Relaxed structures: La0.5Y0.5LuO3/SrSnO3 on La0.5Bi0.5In0.5Lu0.5O3(001)

Each layer is strained to the substrate's lattice, and an alloy is one ordered cell. In a superlattice, the layers' middles were held while the interfaces relaxed.

Bulk SrSnO3, strained in its (001) plane, started from a⁻a⁻c⁺ tilts (SrSnO3), relaxed in r2SCAN:
{"group": "Pnma", "cell": {"a": 5.857, "b": 7.958, "c": 5.857}, "sites": [["O", "4c", 0.0161, 0.25, 0.0736], ["O", "8d", 0.2251, 0.0375, 0.7247], ["Sn", "4a", 0, 0, 0], ["Sr", "4c", 0.0255, 0.75, 0.4945]]}

Bulk SrSnO3, strained in its (001) plane, started from a⁻a⁻c⁻ tilts (SrSnO3), relaxed in r2SCAN:
{"group": "Imma", "cell": {"a": 5.857, "b": 7.95, "c": 5.857}, "sites": [["O", "4e", 0, 0.25, 0.9242], ["O", "8g", 0.25, 0.0396, 0.25], ["Sn", "4a", 0, 0, 0], ["Sr", "4e", 0, 0.25, 0.4931]]}

A superlattice of the two layers (5 La, 11 Lu, 72 O, 13 Sn, 13 Sr and 6 Y atoms), relaxed in r2SCAN:
120
Lattice="5.857 0 0 0 5.857 0 0 0 48.5698" pbc="T T T"
Lu 0.035 0.031 0.039
Sn 2.874 2.982 0.064
O 4.616 4.103 0.526
O 4.118 1.367 0.563
Y 5.79 2.659 1.966
O 0.622 0.447 2.115
O 2.162 3.191 2.053
La 2.94 5.626 2.065
O 4.78 3.996 3.464
O 3.981 1.064 3.689
Lu 2.961 2.938 4.147
Lu 5.835 0.002 4.154
O 1.801 4.726 4.622
O 1.112 1.833 4.745
La 2.872 0.289 6.184
O 3.785 2.648 6.193
Y 0.099 3.201 6.2
O 5.164 5.398 6.2
O 1.093 1.844 7.654
O 1.814 4.741 7.747
Lu 0 0 8.256
Lu 2.929 2.929 8.256
O 4.043 1.116 8.766
O 4.764 4.013 8.859
O 0.682 0.446 10.321
Y 5.781 2.655 10.321
O 2.087 3.216 10.321
La 2.976 5.575 10.321
O 4.764 4.013 11.782
O 4.043 1.116 11.875
Lu 0 0 12.385
Lu 2.929 2.929 12.385
O 1.814 4.741 12.894
O 1.093 1.844 12.987
La 2.881 0.282 14.449
O 3.77 2.641 14.449
Y 0.076 3.202 14.449
O 5.175 5.411 14.449
O 1.091 1.829 15.895
O 1.777 4.717 15.984
Lu 5.847 0.01 16.517
Lu 2.91 2.927 16.52
O 3.985 1.074 16.971
O 4.732 4.021 17.2
O 0.673 0.475 18.583
O 2.068 3.237 18.588
La 2.976 5.587 18.58
Y 5.761 2.69 18.683
O 4.051 1.184 20.09
O 4.726 4.056 20.168
Lu 0.004 0.053 20.639
Lu 2.872 2.938 20.652
O 1.01 1.914 21.207
O 1.69 4.677 21.18
Y 0.104 3.307 22.644
Sr 2.862 0.234 22.729
O 3.665 2.785 22.755
O 5.302 5.548 22.754
O 1.174 1.733 24.255
O 1.561 4.495 24.28
Sn 5.789 0.026 24.678
Sn 2.965 2.937 24.667
O 4.147 1.255 25.073
O 4.544 4.229 25.097
O 0.462 0.124 26.65
Sr 5.827 2.77 26.678
O 2.468 3.023 26.661
Sr 2.964 5.669 26.736
O 4.249 1.311 28.377
O 4.548 4.241 28.374
Sn 2.928 2.917 28.659
Sn 0.008 5.854 28.66
O 1.322 1.602 28.969
O 1.618 4.538 28.955
Sr 2.9 0.145 30.669
O 3.354 2.837 30.655
Sr 0.031 3.076 30.661
O 5.435 5.76 30.656
O 1.316 1.61 32.355
O 1.613 4.539 32.355
Sn 0 0 32.653
Sn 2.929 2.929 32.653
O 4.244 1.318 32.951
O 4.541 4.247 32.951
O 0.431 0.094 34.643
Sr 5.825 2.779 34.643
O 2.497 3.023 34.643
Sr 2.96 5.708 34.643
O 4.244 1.318 36.334
O 4.541 4.247 36.334
Sn 0 0 36.632
Sn 2.929 2.929 36.632
O 1.316 1.61 36.931
O 1.613 4.539 36.931
Sr 2.897 0.149 38.622
O 3.36 2.834 38.622
Sr 0.032 3.078 38.622
O 5.426 5.763 38.622
O 1.315 1.612 40.308
O 1.606 4.543 40.306
Sn 5.853 0.006 40.608
Sn 2.923 2.935 40.612
O 4.242 1.326 40.902
O 4.536 4.256 40.9
O 0.426 0.107 42.596
Sr 5.819 2.792 42.589
O 2.484 3.04 42.596
Sr 2.951 5.719 42.588
O 4.23 1.348 44.267
O 4.528 4.259 44.262
Sn 5.838 0.023 44.578
Sn 2.926 2.956 44.595
O 1.309 1.64 44.878
O 1.617 4.565 44.883
Sr 2.903 0.218 46.506
Sr 0.012 3.129 46.517
O 5.408 5.772 46.533
O 3.373 2.825 46.612
O 1.166 1.904 48.325
O 1.87 4.762 48.34
